Relaxed crystal structures

(NH4)2CsCr(O2)4 (I-42m), relaxed in r2SCAN:
{"group": "I-42m", "cell": {"a": 7.025, "c": 8.282}, "sites": [["Cs", "2a", 0, 0, 0], ["Cr", "2b", 0, 0, 0.5], ["N", "4d", 0, 0.5, 0.25], ["H", "16j", -0.0221, 0.3794, 0.3183], ["O", "8i", 0.1341, 0.1341, 0.6608], ["O", "8i", 0.1933, 0.1933, 0.5028]]}

Cs2CrCl4 (Cmce), relaxed in r2SCAN:
{"group": "Cmce", "cell": {"a": 16.589, "b": 7.369, "c": 7.369}, "sites": [["Cr", "4a", 0, 0, 0], ["Cs", "8d", 0.3587, 0, 0], ["Cl", "8d", 0.1463, 0, 0], ["Cl", "8f", 0, 0.2305, 0.2305]]}

CsCr2F6 (Imma), relaxed in r2SCAN:
{"group": "Imma", "cell": {"a": 7.476, "b": 7.249, "c": 10.598}, "sites": [["Cs", "4e", 0, 0.25, 0.6257], ["Cr", "4a", 0, 0, 0], ["Cr", "4c", 0.25, 0.25, 0.25], ["F", "4e", 0, 0.25, 0.9327], ["F", "4e", 0, 0.25, 0.3121], ["F", "16j", 0.1961, 0.0576, 0.1274]]}

CsCrCl3 (C2/c), relaxed in r2SCAN:
{"group": "C2/c", "cell": {"a": 7.376, "b": 12.466, "c": 6.21, "beta": 92.31}, "sites": [["Cs", "4e", 0, 0.3373, 0.75], ["Cr", "4a", 0, 0, 0], ["Cl", "4e", 0, 0.1496, 0.25], ["Cl", "8f", 0.2386, -0.083, 0.2126]]}

CsCrCl3 (Pm-3m), relaxed in r2SCAN:
{"group": "Pm-3m", "cell": {"a": 5.042}, "sites": [["Cs", "1a", 0, 0, 0], ["Cr", "1b", 0.5, 0.5, 0.5], ["Cl", "3c", 0, 0.5, 0.5]]}

Cs4CaCr3Cl12 (Im-3), relaxed in r2SCAN:
{"group": "Im-3", "cell": {"a": 10.339}, "sites": [["Cs", "8c", 0.25, 0.25, 0.25], ["Ca", "2a", 0, 0, 0], ["Cr", "6b", 0, 0.5, 0.5], ["Cl", "12d", 0.2628, 0, 0], ["Cl", "12e", 0.2313, 0, 0.5]]}

Cs4CaCr3Br12 (Im-3), relaxed in r2SCAN:
{"group": "Im-3", "cell": {"a": 10.908}, "sites": [["Cs", "8c", 0.25, 0.25, 0.25], ["Ca", "2a", 0, 0, 0], ["Cr", "6b", 0, 0.5, 0.5], ["Br", "12d", 0.2622, 0, 0], ["Br", "12e", 0.2341, 0, 0.5]]}

Cs4CaCr3I12 (Im-3), relaxed in r2SCAN:
{"group": "Im-3", "cell": {"a": 11.782}, "sites": [["Cs", "8c", 0.25, 0.25, 0.25], ["Ca", "2a", 0, 0, 0], ["Cr", "6b", 0, 0.5, 0.5], ["I", "12d", 0.2621, 0, 0], ["I", "12e", 0.2359, 0, 0.5]]}

Cs4MgCr3Br12 (Im-3), relaxed in r2SCAN:
{"group": "Im-3", "cell": {"a": 10.738}, "sites": [["Cs", "8c", 0.25, 0.25, 0.25], ["Mg", "2a", 0, 0, 0], ["Cr", "6b", 0, 0.5, 0.5], ["Br", "12d", 0.2526, 0, 0], ["Br", "12e", 0.2378, 0, 0.5]]}
